Relaxed surfaces of TaNTiAu (P-3m1)

Miller indices refer to the conventional cell with roughly a = 3.0 Å, c = 14.0 Å. A slab's termination, or an adsorbate's site, needn't be the most stable one. Unless it was free, the lattice is the bulk crystal's, which may come from another functional.

A (0001) slab (2 Au, 2 N, 2 Ta and 2 Ti atoms), relaxed in r2SCAN:
8
Lattice="3.0541 0 0 -1.5271 2.645 0 0 0 26.3439" pbc="T T F"
Au 1.527 0.882 7.474
Ti 0 1.763 9.581
N 0 0 10.684
Ta 1.527 0.882 11.953
Ta 0 1.763 14.391
N 0 0 15.66
Ti 1.527 0.882 16.763
Au 0 1.763 18.87
